Relaxed structures: I-42m Zr3GeO8(101) on P21/c Ag2SiS3(001)

3 cells of Zr3GeO8(101) on 2 of Ag2SiS3(001), with [11-1] along [100]; the film is strained by +4.5% and −4.3% in the plane and +0.0% along its normal. The learned potential PET-MAD placed the film on the substrate, for up to three pairs of terminations. DFT then relaxed up to 6 Å on each side of the interface, with the rest of the substrate held and the rest of the film rigid, and the same atoms of each slab alone.

The strained slab of I-42m Zr3GeO8(101) alone (12 Ge, 96 O and 36 Zr atoms), relaxed in r2SCAN+rVV10:
144
Lattice="6.5875 0 0 0 13.223 0 0 0 30.72" pbc="T T F"
O 4.378 1.452 6.567
O 2.182 5.859 6.567
O 6.574 10.266 6.568
O 0.649 3.159 6.93
O 5.04 7.566 6.93
O 2.845 11.974 6.93
Zr 5.273 3.109 7.219
Zr 3.077 7.517 7.219
Zr 0.881 11.925 7.219
O 1.535 0.662 7.894
O 5.926 5.07 7.894
O 3.73 9.478 7.894
Zr 3.829 0.145 7.966
Zr 1.633 4.552 7.966
Zr 6.024 8.959 7.966
O 3.583 3.706 8.398
O 1.388 8.114 8.398
O 5.779 12.521 8.397
O 5.619 2.025 8.865
O 3.423 6.433 8.865
O 1.228 10.841 8.865
Ge 0.712 1.498 9.185
Ge 5.103 5.905 9.185
Ge 2.908 10.313 9.185
O 1.406 3.001 9.749
O 5.798 7.409 9.749
O 3.603 11.816 9.749
O 3.321 1.057 9.788
O 1.125 5.465 9.788
O 5.517 9.872 9.788
Zr 3.928 2.896 10.37
Zr 1.732 7.304 10.37
Zr 6.123 11.712 10.37
O 0.768 0.415 10.573
O 5.16 4.823 10.574
O 2.964 9.231 10.574
O 5.744 2.563 11.361
Zr 0.58 4.177 11.408
O 3.548 6.971 11.361
Zr 4.971 8.584 11.408
O 1.352 11.379 11.361
Zr 2.775 12.992 11.408
O 2.817 4.115 11.577
O 0.621 8.523 11.576
O 5.013 12.931 11.577
O 3.437 1.652 12.293
O 1.241 6.06 12.293
O 5.633 10.467 12.293
Zr 6.109 1.055 12.65
Zr 3.914 5.462 12.65
Zr 1.718 9.87 12.65
O 1.326 0.205 13.074
O 0.998 2.827 13.121
O 5.718 4.613 13.074
O 5.389 7.235 13.121
O 3.522 9.021 13.074
O 3.193 11.643 13.121
Ge 2.627 2.383 13.681
Ge 0.431 6.791 13.681
Ge 4.823 11.199 13.681
O 3.38 3.88 14.219
O 1.185 8.288 14.219
O 5.576 12.696 14.219
O 5.359 1.923 14.324
O 3.163 6.331 14.324
O 0.967 10.739 14.324
Zr 6.021 3.738 14.923
Zr 3.825 8.145 14.923
Zr 1.63 12.553 14.923
O 2.828 1.289 15.067
O 0.632 5.697 15.067
O 5.024 10.105 15.067
O 1.242 3.371 15.796
O 5.634 7.779 15.796
O 3.438 12.186 15.796
Zr 4.817 0.612 15.944
Zr 2.621 5.02 15.944
Zr 0.425 9.428 15.944
O 0.464 0.539 16.077
O 4.856 4.947 16.077
O 2.66 9.355 16.077
O 5.487 2.475 16.811
O 3.291 6.883 16.811
O 1.095 11.29 16.811
Zr 1.572 1.877 17.169
Zr 5.963 6.285 17.169
Zr 3.768 10.693 17.169
O 3.376 1.028 17.592
O 3.047 3.65 17.64
O 1.18 5.436 17.592
O 0.851 8.058 17.64
O 5.572 9.844 17.592
O 5.243 12.466 17.64
Ge 4.677 3.206 18.2
Ge 2.481 7.614 18.2
Ge 0.285 12.022 18.2
O 1.038 0.296 18.737
O 5.43 4.703 18.737
O 3.234 9.111 18.737
O 0.821 2.746 18.842
O 5.213 7.154 18.842
O 3.017 11.562 18.842
Zr 3.734 0.185 19.418
O 4.96 1.973 19.415
Zr 1.538 4.593 19.418
O 2.764 6.381 19.415
Zr 5.929 9 19.418
O 0.568 10.789 19.415
Zr 0.279 1.449 20.415
O 3.349 4.149 20.422
Zr 4.671 5.856 20.415
O 1.153 8.557 20.422
Zr 2.475 10.264 20.415
O 5.544 12.964 20.422
O 2.489 1.289 20.602
O 0.293 5.697 20.602
O 4.685 10.105 20.602
O 1.021 3.248 21.528
O 5.412 7.656 21.528
O 3.217 12.064 21.528
O 5.259 2.059 21.855
Zr 3.275 2.702 21.867
O 3.063 6.467 21.855
Zr 1.079 7.109 21.867
O 0.867 10.875 21.855
Zr 5.471 11.517 21.867
O 0.753 0.47 22.436
O 5.145 4.878 22.436
O 2.949 9.285 22.436
Ge 0.109 4.045 22.884
Ge 4.5 8.452 22.884
Ge 2.304 12.86 22.884
O 3.396 0.971 23.321
O 1.2 5.379 23.321
O 5.592 9.787 23.321
Zr 5.531 1.122 23.549
Zr 3.336 5.53 23.549
Zr 1.14 9.938 23.549
O 3.171 3.577 23.653
O 0.975 7.985 23.653
O 5.367 12.392 23.653
O 6.416 2.883 24.171
O 4.22 7.29 24.171
O 2.025 11.698 24.171
